Relaxed point defects in Cd4ZnO5 (R3m)

Each is one defect in a periodic cell, named by the atoms that it adds and removes. Nearby atoms may have rearranged, and its site needn't be the most stable one. Unless it was free, the lattice is the bulk crystal's, which may come from another functional.

O in place of one Cd atom (Cd35O46Zn9, charge -1, atomic moments summing to 0.9 μB), loosely relaxed in r2SCAN:
90
Lattice="-5.2333 -9.0643 0 5.2333 -9.0643 0 1.7444 -5.0357 14.5494" pbc="T T T"
Cd 1.686 -15.098 0.024
Cd -0.094 -12.124 0.007
Cd -1.788 -9.082 0
Cd 5.199 -9.075 0.045
Cd -0.018 -6.032 0.019
Cd 1.752 -3.067 0.047
Cd 3.453 -12.085 0.056
Cd 1.715 -9.071 0.059
O -1.743 -15.085 2.057
O 0.001 -11.979 2.101
O 0.008 -18.083 2.22
O 1.715 -15.07 2.195
O -3.517 -12.06 2.151
O 3.439 -12.093 2.23
O -1.784 -8.987 2.17
O 1.707 -8.973 2.232
O -0.048 -6.018 2.189
Cd -0.102 -16.014 2.994
Cd 1.578 -13.035 2.995
Cd -3.473 -10.12 2.979
Cd -0.062 -10.063 2.969
Cd 3.459 -10.041 2.955
Cd -1.792 -6.997 3.03
Cd 1.796 -6.89 2.962
Cd 0.04 -3.978 2.976
O -1.163 -13.556 4.64
O 0.098 -16.194 5.217
O 1.869 -13.114 5.214
O -2.174 -12.863 5.212
O 0.029 -10.062 5.21
O 3.499 -10.061 5.192
O -3.495 -10.038 5.219
O -1.698 -7.068 5.239
O 1.754 -7.059 5.197
O -0.053 -4.02 5.212
Zn 1.786 -11.084 5.703
Zn 5.221 -11.069 5.697
Zn 0.046 -8.07 5.709
Zn 3.516 -8.063 5.697
Zn 1.49 -5.154 5.75
Zn 1.808 -17.147 5.751
Zn 0.403 -14.317 5.781
Zn 3.538 -14.122 5.751
Zn -1.74 -10.823 5.756
O 1.765 -11.097 7.644
O 5.245 -11.09 7.639
O 3.511 -8.055 7.635
O 1.803 -17.123 7.696
O 0.046 -14.119 7.651
O 3.519 -14.137 7.696
O -1.716 -11.078 7.67
O 0.04 -8.069 7.654
O 1.743 -5.051 7.657
Cd 0.026 -18.134 8.446
Cd -1.73 -15.111 8.47
Cd -3.479 -12.092 8.472
Cd 0.027 -12.097 8.499
Cd 3.508 -12.105 8.484
Cd -1.685 -9.062 8.542
Cd 1.782 -9.083 8.484
Cd 1.784 -15.126 8.576
Cd 0.022 -6.083 8.554
O -0.012 -18.129 10.62
O -1.773 -15.1 10.643
O -3.498 -12.105 10.642
O 1.746 -15.109 10.729
O -0.004 -12.095 10.675
O 3.479 -12.107 10.657
O -1.727 -9.06 10.701
O 1.722 -9.059 10.655
O -0.002 -6.065 10.71
Cd 1.729 -19.143 11.471
Cd -0.037 -16.125 11.5
Cd -1.762 -13.097 11.54
Cd 5.225 -13.101 11.536
Cd 3.477 -10.077 11.477
Cd 3.487 -16.123 11.598
Cd 1.74 -13.086 11.57
Cd 0.006 -10.084 11.565
Cd 1.749 -7.063 11.574
O 1.73 -19.144 13.625
O 3.441 -10.077 13.632
O -0.053 -16.105 13.653
O 3.452 -16.118 13.747
O -1.786 -13.086 13.705
O 1.719 -13.093 13.732
O 5.203 -13.125 13.693
O -0.034 -10.073 13.728
O 1.724 -7.065 13.731
Cd 5.2 -11.064 14.502

O in place of one Zn atom (Cd36O46Zn8, charge -2), loosely relaxed in r2SCAN:
90
Lattice="-5.2333 -9.0643 0 5.2333 -9.0643 0 1.7444 -5.0357 14.5494" pbc="T T T"
Cd -1.733 -15.051 0.014
Cd 1.726 -15.056 0.04
Cd 0.002 -12.034 0.06
Cd 3.508 -12.027 0.108
Cd 1.775 -9.018 0.095
Cd 0.027 -5.977 0.086
O -3.371 -12.061 2.005
O -1.575 -8.938 2.052
O 0.023 -18.031 2.158
O -1.684 -15.036 2.163
O 1.786 -15.048 2.202
O 0.052 -12.021 2.236
O 0.082 -5.891 2.228
O 3.568 -12.008 2.277
O 1.827 -8.99 2.261
Cd -3.376 -9.978 2.729
Cd 0.065 -16.051 3.122
Cd -1.73 -13.038 3.082
Cd 1.809 -13.037 3.092
Cd 0.038 -9.984 3.085
Cd 3.584 -9.984 3.137
Cd -1.677 -6.978 3.052
Cd 1.805 -6.94 3.084
Cd 0.172 -3.863 3.127
O -4.007 -11.111 4.704
O -2.913 -10.05 4.907
O -1.459 -6.952 5.147
O -0.465 -15.883 5.156
O -1.771 -13.076 5.268
O 1.697 -13.119 5.284
O 0.12 -10.064 5.267
O 3.377 -10.07 5.314
O 1.7 -7 5.263
O -0.144 -4.158 5.283
Zn 3.423 -14.226 5.768
Zn -0.078 -14.102 5.801
Zn -1.549 -11.129 5.788
Zn 1.724 -11.128 5.823
Zn 0.013 -8.03 5.771
Zn 3.384 -8.011 5.788
Zn 1.681 -4.993 5.763
Zn 4.927 -11.26 5.86
O 3.434 -14.154 7.719
O -1.697 -11.104 7.725
O 0.013 -8.082 7.721
O 3.393 -8.072 7.736
O 1.703 -5.007 7.715
O -0.038 -14.085 7.753
O 1.724 -11.138 7.768
O 5.134 -11.143 7.761
O 1.7 -17.195 7.882
Cd -0.066 -18.149 8.452
Cd 1.685 -15.195 8.478
Cd -1.797 -15.114 8.494
Cd -3.498 -12.039 8.478
Cd -1.767 -9.059 8.494
Cd -0.032 -6.064 8.498
Cd 3.425 -12.194 8.593
Cd -0.014 -12.117 8.632
Cd 1.696 -9.126 8.561
O -0.04 -18.132 10.684
O -1.763 -15.077 10.694
O 1.767 -15.064 10.706
O 3.49 -12.098 10.75
O -3.497 -12.037 10.679
O 1.711 -9.056 10.741
O -1.714 -9.042 10.731
O -0.016 -6.018 10.694
O 0.006 -12.057 10.805
Cd 0.01 -16.106 11.442
Cd 1.73 -19.076 11.508
Cd -1.784 -13.068 11.53
Cd 5.254 -13.078 11.543
Cd 3.468 -10.073 11.511
Cd 1.721 -7.028 11.518
Cd 3.48 -16.095 11.569
Cd 1.751 -13.093 11.592
Cd -0.02 -10.04 11.634
O 0.058 -16.069 13.634
O 1.758 -19.067 13.701
O -1.747 -13.034 13.709
O 5.234 -13.043 13.715
O 3.498 -10.07 13.675
O 1.729 -7.002 13.698
O 3.515 -16.064 13.764
O 1.821 -13.013 13.753
O 0.013 -10.013 13.804
Cd -1.714 -17.096 14.412
Cd 0.037 -14.048 14.446
Cd 1.736 -23.116 14.544

O in place of one Zn atom (Cd36O46Zn8, charge -1, atomic moments summing to 0.9 μB), loosely relaxed in r2SCAN:
90
Lattice="-5.2333 -9.0643 0 5.2333 -9.0643 0 1.7444 -5.0357 14.5494" pbc="T T T"
Cd -1.733 -15.059 0.004
Cd 0.009 -12.048 0.029
Cd 0.011 -6.016 0.007
Cd 1.729 -15.065 0.055
Cd 3.487 -12.029 0.077
Cd 1.765 -9.04 0.099
O -0.068 -18.03 2.138
O -3.456 -12.159 2.119
O -1.671 -9.056 2.088
O -1.706 -15.067 2.155
O 1.776 -15.091 2.219
O 0.027 -12.053 2.212
O 0.031 -6.04 2.161
O 3.519 -12.028 2.257
O 1.764 -9.025 2.265
Cd -3.504 -10.055 2.563
Cd -1.725 -7.085 3.047
Cd 0.021 -4.055 3.041
Cd 0.042 -16.072 3.12
Cd -1.71 -13.096 3.077
Cd 1.769 -13.076 3.076
Cd 0.004 -10.039 3.084
Cd 3.517 -10.012 3.12
Cd 1.792 -6.974 3.065
O -4.019 -10.381 4.781
O -0.499 -15.82 5.139
O -2.787 -9.871 5.079
O -1.382 -6.846 5.111
O 1.711 -6.988 5.249
O -0.033 -4.033 5.236
O 1.717 -13.091 5.273
O -1.783 -12.992 5.266
O 0.107 -10.056 5.274
O 3.405 -10.074 5.304
Zn -0.068 -14.074 5.813
Zn 3.474 -14.149 5.76
Zn 1.743 -11.117 5.819
Zn 0.016 -7.984 5.784
Zn 3.391 -7.97 5.815
Zn 1.712 -5.01 5.761
Zn 4.881 -11.275 5.888
Zn -1.396 -11.177 5.932
O 1.714 -17.212 7.699
O 3.473 -14.11 7.699
O 0.006 -8.079 7.719
O 3.404 -8.071 7.747
O 1.724 -5.017 7.701
O -0.025 -14.074 7.752
O -1.664 -11.116 7.822
O 1.726 -11.123 7.759
O 5.17 -11.141 7.766
Cd -0.028 -18.129 8.441
Cd 1.721 -15.223 8.382
Cd -1.777 -15.11 8.525
Cd -3.485 -12.067 8.514
Cd -1.792 -9.037 8.499
Cd -0.016 -6.058 8.508
Cd 3.431 -12.163 8.615
Cd 1.693 -9.113 8.579
Cd 0.043 -12.14 8.708
O 1.774 -15.091 10.619
O -0.003 -18.125 10.66
O -1.749 -15.079 10.715
O -3.48 -12.049 10.703
O -1.712 -9.037 10.714
O 0.014 -6.024 10.697
O 3.493 -12.085 10.763
O 1.73 -9.052 10.754
O 0.028 -12.071 10.863
Cd 0.033 -16.103 11.45
Cd 1.751 -19.084 11.516
Cd 3.488 -16.085 11.538
Cd 5.259 -13.08 11.538
Cd 3.505 -10.051 11.511
Cd -1.771 -13.074 11.567
Cd 1.781 -13.147 11.576
Cd -0.016 -10.031 11.623
Cd 1.743 -7.032 11.555
O 1.762 -19.09 13.703
O 0.028 -16.106 13.65
O 3.503 -16.067 13.731
O 1.804 -13.072 13.74
O -1.75 -13.049 13.747
O 5.193 -13.044 13.706
O 3.495 -10.072 13.68
O 1.748 -7.016 13.742
O -0.004 -10.016 13.796
Cd -1.718 -17.129 14.477
Cd 0.03 -14.078 14.452
Cd 6.931 -14.04 14.511

O in place of one Zn atom (Cd36O46Zn8, charge +1, atomic moments summing to 0.9 μB), loosely relaxed in r2SCAN:
90
Lattice="-5.2333 -9.0643 0 5.2333 -9.0643 0 1.7444 -5.0357 14.5494" pbc="T T T"
Cd -0.002 -12.079 0.014
Cd 3.468 -12.094 0.009
Cd 1.741 -9.072 0.022
Cd -3.489 -12.079 0.061
Cd -1.756 -9.078 0.056
Cd 5.224 -9.08 0.087
O -1.758 -15.073 2.119
O 0.007 -6.012 2.079
O 1.736 -15.082 2.166
O 0.006 -12.057 2.196
O 3.48 -12.059 2.194
O -1.759 -9.061 2.25
O 1.744 -9.026 2.202
O 0.015 -18.125 2.28
O -3.486 -12.024 2.259
Cd -0.011 -16.071 3.014
Cd -1.735 -13.099 3.017
Cd 1.741 -13.081 3.04
Cd 0.015 -10.05 3.047
Cd -1.745 -7.006 2.992
Cd 1.73 -6.987 2.999
Cd -0.013 -4.043 2.997
Cd 3.463 -10.056 3.052
Cd -3.486 -10.037 3.113
O -0.427 -15.816 5.107
O -1.315 -6.751 5.074
O -1.753 -12.981 5.226
O 1.75 -6.956 5.202
O 0.038 -3.911 5.21
O 1.753 -13.039 5.25
O 0.058 -10.017 5.263
O 3.452 -10.015 5.269
O -3.482 -10.068 5.506
Zn -0.026 -14.024 5.742
Zn 3.537 -14.024 5.717
Zn 0.059 -7.952 5.734
Zn 1.752 -4.978 5.737
Zn 1.756 -11.059 5.795
Zn 3.425 -7.959 5.754
O 1.76 -17.727 5.89
Zn -1.463 -11.142 5.859
Zn 4.976 -11.142 5.861
O 1.756 -17.572 7.32
O 0.035 -14.179 7.68
O 3.475 -14.169 7.661
O 1.751 -11.106 7.735
O 0.022 -8.031 7.673
O 3.473 -8.034 7.693
O 1.755 -5.012 7.671
O -1.656 -11.163 7.763
O 5.164 -11.155 7.766
Cd 1.76 -15.28 8.337
Cd -0.133 -18.205 8.521
Cd -1.763 -15.085 8.543
Cd -3.481 -12.077 8.531
Cd -1.595 -9.147 8.512
Cd 1.741 -9.077 8.522
Cd 0.031 -6.021 8.531
Cd 0.075 -12.208 8.61
Cd 3.426 -12.204 8.608
O 1.743 -15.237 10.515
O -1.753 -9.082 10.643
O 0.005 -18.142 10.654
O -1.748 -15.131 10.712
O -3.483 -12.107 10.706
O 1.735 -9.078 10.692
O 0.013 -6.067 10.7
O 0.011 -12.157 10.764
O 3.473 -12.147 10.767
Cd 1.742 -19.15 11.521
Cd 0.003 -16.135 11.542
Cd 3.488 -16.137 11.517
Cd 1.74 -13.257 11.52
Cd -0.009 -10.109 11.517
Cd 3.48 -10.096 11.518
Cd -1.769 -13.13 11.596
Cd 5.255 -13.128 11.575
Cd 1.745 -7.077 11.582
O 1.742 -19.113 13.685
O -0.007 -16.114 13.715
O 3.48 -16.11 13.687
O 1.729 -13.149 13.692
O 5.248 -13.112 13.747
O -0.023 -10.063 13.684
O 3.482 -10.03 13.687
O -1.758 -13.112 13.768
O 1.744 -7.051 13.757
Cd 3.47 -20.135 14.538
Cd 1.736 -11.1 14.455
Cd 5.219 -11.066 14.501

Cd in place of one O atom (Cd37O44Zn9, charge +4), relaxed in r2SCAN:
90
Lattice="-5.2333 -9.0643 0 5.2333 -9.0643 0 1.7444 -5.0357 14.5494" pbc="T T T"
Cd -1.741 -9.062 0.03
Cd -3.481 -6.046 0.03
Cd -0.006 -6.05 0.004
O 3.521 -12.057 2.138
O 1.791 -9.06 2.135
O -0.002 -18.134 2.156
O -1.723 -15.138 2.189
O 1.763 -15.103 2.221
O -3.506 -12.061 2.193
O 0.091 -12.041 2.173
O -1.727 -9.062 2.22
O 0.017 -6.041 2.198
Cd -1.699 -13.068 2.527
Cd 0.051 -10.022 2.949
Cd 0.029 -16.145 2.957
Cd 1.818 -13.082 2.952
Cd 3.502 -10.068 2.978
Cd -3.499 -10.037 2.958
Cd 1.748 -7.072 2.953
Cd -1.725 -7.046 3.008
Cd -0.016 -4.025 2.957
O 0.039 -16.186 5.201
O 1.825 -13.087 5.193
O 3.495 -10.073 5.197
O -3.529 -10.01 5.202
O 0.05 -10.014 5.189
O -1.741 -7.055 5.244
O 1.718 -7.126 5.199
O -0.075 -4.024 5.203
Zn 1.793 -11.051 5.728
Zn 5.187 -11.046 5.748
Zn -0.007 -8.06 5.749
Zn 3.497 -8.118 5.746
Zn 1.754 -17.123 5.762
Zn 0.657 -14.476 5.769
Zn 3.489 -14.116 5.752
Zn -1.737 -10.328 5.774
Zn 1.095 -5.418 5.779
Cd -1.749 -13.102 6.436
O -0.099 -14.047 7.534
O -1.746 -11.197 7.532
O 1.838 -4.986 7.544
O 1.743 -11.082 7.64
O 1.753 -17.12 7.693
O 3.469 -14.118 7.682
O 5.232 -11.074 7.662
O -0.022 -8.069 7.68
O 3.496 -8.063 7.661
Cd 3.48 -12.083 8.517
Cd 1.745 -9.074 8.517
Cd -0.031 -6.061 8.54
Cd -0.007 -18.134 8.555
Cd 1.738 -15.118 8.572
Cd -1.755 -9.061 8.575
Cd -1.749 -15.25 8.668
Cd -3.61 -12.018 8.663
Cd 0.119 -12.014 8.658
O -0.005 -18.135 10.705
O 1.696 -15.103 10.689
O -0.027 -12.103 10.742
O 3.465 -12.092 10.666
O -1.763 -9.113 10.691
O 1.727 -9.083 10.665
O 0.011 -6.039 10.653
O -1.746 -15.105 10.755
O -3.485 -12.095 10.751
Cd 3.476 -16.123 11.473
Cd 5.189 -13.102 11.537
Cd 3.466 -10.083 11.544
Cd 1.714 -7.082 11.541
Cd 1.718 -19.134 11.609
Cd -0.007 -16.141 11.611
Cd -1.758 -13.102 11.626
Cd 1.744 -13.097 11.579
Cd -0.002 -10.07 11.581
O 3.52 -16.102 13.63
O 1.739 -13.097 13.732
O 5.236 -13.111 13.688
O -0.002 -10.08 13.733
O 3.487 -10.076 13.722
O 1.733 -7.045 13.692
O 1.744 -19.134 13.774
O 0.004 -16.124 13.776
O -1.738 -13.093 13.773
Cd 1.808 -17.089 14.491
Cd 3.491 -14.112 14.507
Cd 5.22 -11.121 14.503
Cd -0.007 -8.054 14.51
Cd 3.447 -8.053 14.506
Cd 1.732 -5.045 14.528

Zn in place of one O atom (Cd36O44Zn10, charge +4), relaxed in r2SCAN:
90
Lattice="-5.2333 -9.0643 0 5.2333 -9.0643 0 1.7444 -5.0357 14.5494" pbc="T T T"
Cd 1.749 -15.103 0.031
Cd -1.742 -9.059 0.031
O 3.503 -12.069 2.146
O 1.774 -9.067 2.144
O -0.002 -18.133 2.165
O -1.732 -15.151 2.174
O 1.757 -15.107 2.217
O -3.523 -12.057 2.173
O 0.077 -12.047 2.172
O -1.731 -9.066 2.216
O 0.018 -6.039 2.185
Cd -1.721 -13.078 2.491
Cd 0.02 -16.14 2.962
Cd 1.796 -13.09 2.96
Cd 3.497 -10.072 2.965
Cd -3.499 -10.043 2.962
Cd 0.036 -10.034 2.96
Cd 1.741 -7.075 2.952
Cd -1.726 -7.046 2.99
Cd -0.022 -4.028 2.953
O 0.045 -16.181 5.202
O 1.814 -13.098 5.196
O 3.499 -10.082 5.18
O -3.511 -10.018 5.202
O 0.046 -10.028 5.195
O -1.732 -7.054 5.22
O 1.724 -7.119 5.193
O -0.056 -4.034 5.195
Zn 1.772 -17.119 5.732
Zn 3.494 -14.121 5.716
Zn 1.79 -11.067 5.698
Zn 5.205 -11.058 5.699
Zn -0.008 -8.061 5.712
Zn 3.502 -8.116 5.698
Zn 0.586 -14.441 5.77
Zn -1.732 -10.419 5.776
Zn 1.175 -5.38 5.767
Zn -1.746 -13.105 7.064
O -0.143 -14.018 7.539
O -1.739 -11.256 7.542
O 1.888 -4.962 7.543
O 1.772 -11.071 7.615
O 5.22 -11.063 7.619
O 3.503 -8.09 7.618
O 1.768 -17.114 7.672
O 3.471 -14.123 7.654
O -0.023 -8.069 7.651
Cd 0.013 -18.129 8.524
Cd 3.493 -12.096 8.492
Cd 1.741 -9.065 8.489
Cd -0.031 -6.064 8.513
Cd 1.743 -15.116 8.555
Cd -1.747 -9.062 8.559
Cd -1.746 -15.358 8.717
Cd -3.695 -11.968 8.714
Cd 0.213 -11.963 8.71
O 3.468 -12.091 10.642
O 1.727 -9.075 10.64
O 0.013 -6.033 10.628
O 0.002 -18.128 10.677
O 1.693 -15.094 10.673
O -1.759 -9.114 10.676
O -1.749 -15.108 10.78
O -3.491 -12.09 10.779
O -0.021 -12.095 10.769
Cd 3.476 -16.118 11.457
Cd 5.175 -13.112 11.549
Cd 3.471 -10.077 11.515
Cd 1.721 -19.113 11.618
Cd 0.007 -16.144 11.616
Cd -1.757 -13.099 11.633
Cd 1.76 -13.099 11.589
Cd 0.002 -10.049 11.59
Cd 1.694 -7.084 11.55
O 3.517 -16.095 13.612
O 1.739 -13.092 13.735
O 5.228 -13.116 13.693
O -0.004 -10.069 13.737
O 3.487 -10.07 13.692
O 1.719 -7.037 13.695
O 1.74 -19.126 13.777
O 0.004 -16.12 13.774
O -1.74 -13.088 13.778
Cd 1.812 -17.079 14.496
Cd 5.213 -17.109 14.522
Cd 3.483 -14.116 14.52
Cd 6.964 -14.101 14.539
Cd 1.743 -11.074 14.546
Cd 5.213 -11.119 14.491
Cd 3.44 -8.049 14.492

One O vacancy (Cd76O94Zn19, charge +2), relaxed in r2SCAN:
189
Lattice="-13.9554 -6.0429 0 -12.211 9.0643 0 -6.9777 2.0143 -14.5494" pbc="T T T"
Cd -22.647 -0.988 -14.532
Cd -19.176 -1.016 -14.532
Cd -15.715 -1.041 -14.542
Cd -27.923 2.01 -14.515
Cd -24.393 2.04 -14.541
Cd -20.913 2.005 -14.517
Cd -17.456 2.01 -14.518
Cd -10.469 2.009 -14.52
Cd -6.986 2.025 -14.522
Cd -29.665 5.021 -14.533
Cd -26.176 5.024 -14.531
Cd -22.673 5.039 -14.542
Cd -19.231 5.053 -14.542
Cd -24.429 8.026 -14.523
Cd -20.952 8.066 -14.533
Cd -17.468 8.09 -14.519
O -22.64 -0.985 -12.353
O -19.161 -1.008 -12.351
O -15.698 -1.048 -12.361
O -24.382 2.021 -12.36
O -29.661 5.005 -12.352
O -26.173 4.999 -12.35
O -22.67 5.036 -12.364
O -19.211 5.06 -12.361
O -20.959 8.078 -12.353
O -13.95 1.938 -12.328
O -27.913 1.992 -12.331
O -20.894 2.021 -12.341
O -17.427 2.018 -12.333
O -10.476 2.02 -12.335
O -6.993 2.031 -12.34
O -15.758 5.071 -12.329
O -12.145 5.066 -12.345
O -24.432 8.02 -12.346
O -17.478 8.074 -12.343
Cd -13.952 4.025 -12.026
Cd -13.961 -2.056 -11.516
Cd -20.908 -2.001 -11.51
Cd -17.441 -2.048 -11.515
Cd -15.724 0.949 -11.519
Cd -22.642 1.024 -11.513
Cd -19.169 0.995 -11.499
Cd -12.176 0.955 -11.512
Cd -8.724 1.016 -11.496
Cd -26.132 1.051 -11.527
Cd -27.919 4.015 -11.5
Cd -24.408 4.033 -11.522
Cd -20.937 4.033 -11.515
Cd -17.501 4.028 -11.521
Cd -10.403 4.03 -11.522
Cd -22.676 7.037 -11.512
Cd -19.223 7.068 -11.515
Cd -15.733 7.097 -11.51
Cd -17.465 10.086 -11.505
O -17.457 -2.06 -9.307
O -20.893 -2.01 -9.302
O -13.946 -2.023 -9.314
O -15.782 0.904 -9.313
O -12.121 0.903 -9.309
O -22.673 1.01 -9.312
O -19.208 0.986 -9.296
O -8.7 0.987 -9.292
O -5.261 1.033 -9.299
O -26.118 1.123 -9.319
O -20.974 4.021 -9.308
O -17.571 4.001 -9.314
O -10.328 4.002 -9.315
O -27.913 4.05 -9.296
O -24.405 4.064 -9.315
O -22.65 7.011 -9.306
O -19.194 7.042 -9.314
O -15.748 7.175 -9.307
Zn -19.19 -3.028 -8.757
Zn -15.695 -3.009 -8.775
Zn -17.537 -0.119 -8.761
Zn -13.95 -0.062 -8.78
Zn -24.368 0.023 -8.779
Zn -20.945 -0.012 -8.771
Zn -22.699 3.022 -8.781
Zn -19.331 2.985 -8.766
Zn -26.117 3.156 -8.767
Zn -20.925 6.019 -8.773
Zn -24.403 6.052 -8.775
Zn -17.492 6.065 -8.777
Zn -19.176 9.047 -8.771
Zn -10.368 -0.118 -8.747
Zn -16.321 2.658 -8.657
Zn -11.572 2.655 -8.66
Zn -8.572 2.985 -8.749
Zn -13.953 6.767 -8.667
Zn -15.751 9.204 -8.745
O -13.952 0.004 -6.866
O -15.732 3.003 -6.894
O -12.171 3 -6.9
O -17.443 6.044 -6.862
O -10.465 6.038 -6.863
O -13.958 6.082 -6.904
O -19.195 -3.025 -6.823
O -15.699 -3.018 -6.845
O -20.946 -0.006 -6.843
O -17.459 0.01 -6.835
O -10.456 0.016 -6.822
O -6.972 -0.006 -6.84
O -26.187 3.015 -6.84
O -22.688 3.017 -6.85
O -19.177 2.995 -6.84
O -8.729 2.997 -6.823
O -24.424 6.048 -6.845
O -20.926 6.041 -6.842
O -15.682 9.068 -6.82
Cd -13.951 2.024 -6.075
Cd -15.693 5.035 -6.075
Cd -12.221 5.031 -6.085
Cd -17.439 -4.015 -5.986
Cd -19.207 -1.008 -5.991
Cd -15.699 -1 -6.026
Cd -12.212 -1.002 -6.011
Cd -8.711 -1.015 -5.991
Cd -24.431 2.009 -6.014
Cd -20.948 2.009 -6.006
Cd -6.972 1.997 -5.972
Cd -26.165 5.04 -6.005
Cd -22.678 5.035 -6.015
Cd -19.181 5.022 -6.024
Cd -8.729 5.025 -6.007
Cd -17.437 8.055 -6.006
Cd -17.474 1.99 -5.913
Cd -10.436 1.994 -5.898
Cd -13.955 8.09 -5.911
O -15.682 -1.002 -3.855
O -13.947 2.03 -3.903
O -19.186 5.022 -3.853
O -15.706 5.037 -3.902
O -12.231 5.043 -3.912
O -17.45 -4.033 -3.815
O -13.962 -4.044 -3.834
O -19.201 -1.01 -3.819
O -12.213 -0.996 -3.841
O -8.733 -0.991 -3.819
O -24.429 2.003 -3.842
O -20.929 2.009 -3.836
O -17.435 2.003 -3.771
O -10.469 2.021 -3.754
O -6.989 2.009 -3.798
O -22.683 5.038 -3.84
O -8.725 5.032 -3.833
O -13.969 8.049 -3.771
O -17.452 8.062 -3.831
Cd -15.703 -5.029 -2.964
Cd -17.43 -2 -3.021
Cd -13.949 -2.025 -3.006
Cd -10.479 -2.014 -2.995
Cd -22.677 1.009 -2.998
Cd -19.202 1.001 -2.966
Cd -15.657 1.003 -2.996
Cd -12.244 1.008 -2.983
Cd -5.236 1.002 -2.971
Cd -24.42 4.018 -2.998
Cd -20.936 4.029 -3.007
Cd -17.434 4.045 -2.995
Cd -13.964 4.037 -3.037
Cd -6.989 4.029 -2.97
Cd -10.498 4.071 -3.006
Cd -19.2 7.036 -3.02
Cd -15.729 7.024 -2.986
Cd -12.205 7.028 -2.99
Cd -8.721 1.002 -2.932
O -13.976 4.053 -0.861
O -6.985 -2.067 -0.838
O -17.399 -1.987 -0.839
O -13.926 -2.01 -0.83
O -10.459 -2.008 -0.817
O -22.684 0.99 -0.819
O -19.194 0.985 -0.793
O -15.66 1.011 -0.823
O -12.204 1.021 -0.809
O -5.249 1.011 -0.779
O -1.758 1.02 -0.791
O -24.425 4.022 -0.82
O -20.943 4 -0.831
O -17.453 4.008 -0.822
O -6.985 4.01 -0.779
O -10.519 4.068 -0.826
O -15.729 7.05 -0.81
O -12.234 7.065 -0.816
O -8.709 1.015 -0.745
Cd -6.973 -0.074 -0.015
Cd -8.791 3.063 -0.018
Cd -5.176 3.055 -0.035
